Relaxed crystal structures

Pd72AuSi23 (P1), relaxed in r2SCAN:
{"group": "P1", "cell": {"a": 10.912, "b": 14.254, "c": 10.931, "alpha": 77.02, "beta": 115.69, "gamma": 78.1}, "sites": [["Pd", "1a", 0.8722, 0.1158, 0.0065], ["Pd", "1a", 0.1205, 0.5532, 0.319], ["Pd", "1a", 0.3785, 0.4472, 0.6841], ["Pd", "1a", 0.6225, 0.2201, 0.6499], ["Pd", "1a", 0.8964, 0.2338, 0.6998], ["Pd", "1a", 0.1181, 0.4198, 0.6403], ["Pd", "1a", 0.3649, 0.3739, 0.9395], ["Pd", "1a", 0.6284, 0.2726, 0.3768], ["Pd", "1a", 0.4021, 0.4245, 0.4533], ["Pd", "1a", 0.562, 0.2409, 0.8692], ["Pd", "1a", 0.3125, 0.2858, 0.5773], ["Pd", "1a", 0.6854, 0.3752, 0.7705], ["Pd", "1a", 0.3755, 0.4433, 0.181], ["Pd", "1a", 0.6264, 0.8814, 0.4962], ["Pd", "1a", 0.8789, 0.7808, 0.8465], ["Pd", "1a", 0.1206, 0.5493, 0.8191], ["Pd", "1a", 0.3843, 0.5748, 0.8624], ["Pd", "1a", 0.6137, 0.757, 0.804], ["Pd", "1a", 0.8626, 0.708, 0.1024], ["Pd", "1a", 0.1332, 0.6226, 0.5613], ["Pd", "1a", 0.9361, 0.7544, 0.6275], ["Pd", "1a", 0.0633, 0.5744, 0.0368], ["Pd", "1a", 0.8115, 0.6248, 0.7407], ["Pd", "1a", 0.1876, 0.7056, 0.9272], ["Pd", "1a", 0.8702, 0.7802, 0.3381], ["Pd", "1a", 0.1318, 0.2127, 0.6623], ["Pd", "1a", 0.3795, 0.1118, 0.0138], ["Pd", "1a", 0.6202, 0.8794, 0.9913], ["Pd", "1a", 0.8827, 0.9086, 0.0267], ["Pd", "1a", 0.1167, 0.0862, 0.9761], ["Pd", "1a", 0.3647, 0.0389, 0.2731], ["Pd", "1a", 0.6356, 0.9556, 0.7327], ["Pd", "1a", 0.4399, 0.0861, 0.7981], ["Pd", "1a", 0.5629, 0.9078, 0.2076], ["Pd", "1a", 0.3106, 0.9574, 0.9048], ["Pd", "1a", 0.6868, 0.0385, 0.0917], ["Pd", "1a", 0.3724, 0.113, 0.5081], ["Pd", "1a", 0.6247, 0.5522, 0.8253], ["Pd", "1a", 0.8777, 0.4499, 0.1783], ["Pd", "1a", 0.1175, 0.2137, 0.1518], ["Pd", "1a", 0.3799, 0.2391, 0.1916], ["Pd", "1a", 0.6165, 0.4221, 0.1432], ["Pd", "1a", 0.8746, 0.3718, 0.4372], ["Pd", "1a", 0.1388, 0.2868, 0.8994], ["Pd", "1a", 0.9379, 0.4211, 0.9656], ["Pd", "1a", 0.0636, 0.2396, 0.3723], ["Pd", "1a", 0.8146, 0.2897, 0.0783], ["Pd", "1a", 0.1829, 0.3706, 0.2572], ["Pd", "1a", 0.8865, 0.4456, 0.6891], ["Pd", "1a", 0.125, 0.8825, 0.9928], ["Pd", "1a", 0.3754, 0.7833, 0.3428], ["Pd", "1a", 0.6214, 0.5656, 0.3052], ["Pd", "1a", 0.8886, 0.575, 0.3621], ["Pd", "1a", 0.114, 0.7555, 0.3055], ["Pd", "1a", 0.3608, 0.7074, 0.603], ["Pd", "1a", 0.6325, 0.6255, 0.0535], ["Pd", "1a", 0.4294, 0.7608, 0.1209], ["Pd", "1a", 0.5578, 0.5812, 0.5378], ["Pd", "1a", 0.3149, 0.6229, 0.2414], ["Pd", "1a", 0.6877, 0.7091, 0.4292], ["Pd", "1a", 0.3707, 0.7813, 0.8379], ["Pd", "1a", 0.6258, 0.2153, 0.1523], ["Pd", "1a", 0.8801, 0.1097, 0.5147], ["Pd", "1a", 0.1193, 0.8821, 0.4875], ["Pd", "1a", 0.3824, 0.9079, 0.5276], ["Pd", "1a", 0.6141, 0.0832, 0.4755], ["Pd", "1a", 0.8629, 0.0391, 0.7713], ["Pd", "1a", 0.1324, 0.9568, 0.2287], ["Pd", "1a", 0.9359, 0.0874, 0.295], ["Pd", "1a", 0.0628, 0.9068, 0.706], ["Pd", "1a", 0.8111, 0.9552, 0.4063], ["Pd", "1a", 0.1865, 0.0386, 0.5934], ["Au", "1a", 0.665, 0.4043, 0.5081], ["Si", "1a", 0.3232, 0.2573, 0.815], ["Si", "1a", 0.5746, 0.405, 0.9197], ["Si", "1a", 0.4267, 0.2579, 0.4172], ["Si", "1a", 0.1769, 0.7371, 0.6882], ["Si", "1a", 0.8217, 0.5924, 0.9772], ["Si", "1a", 0.073, 0.737, 0.0837], ["Si", "1a", 0.9248, 0.5889, 0.5848], ["Si", "1a", 0.6778, 0.075, 0.8514], ["Si", "1a", 0.3205, 0.9261, 0.1436], ["Si", "1a", 0.5726, 0.0723, 0.249], ["Si", "1a", 0.428, 0.9253, 0.7518], ["Si", "1a", 0.1783, 0.4056, 0.0207], ["Si", "1a", 0.8226, 0.2561, 0.314], ["Si", "1a", 0.0751, 0.405, 0.4151], ["Si", "1a", 0.9241, 0.2609, 0.9122], ["Si", "1a", 0.6751, 0.7339, 0.1908], ["Si", "1a", 0.3195, 0.5909, 0.4793], ["Si", "1a", 0.5689, 0.7379, 0.582], ["Si", "1a", 0.4268, 0.5892, 0.0868], ["Si", "1a", 0.1771, 0.0711, 0.3554], ["Si", "1a", 0.8221, 0.9239, 0.6458], ["Si", "1a", 0.0713, 0.0707, 0.7506], ["Si", "1a", 0.9262, 0.9243, 0.2506]]}
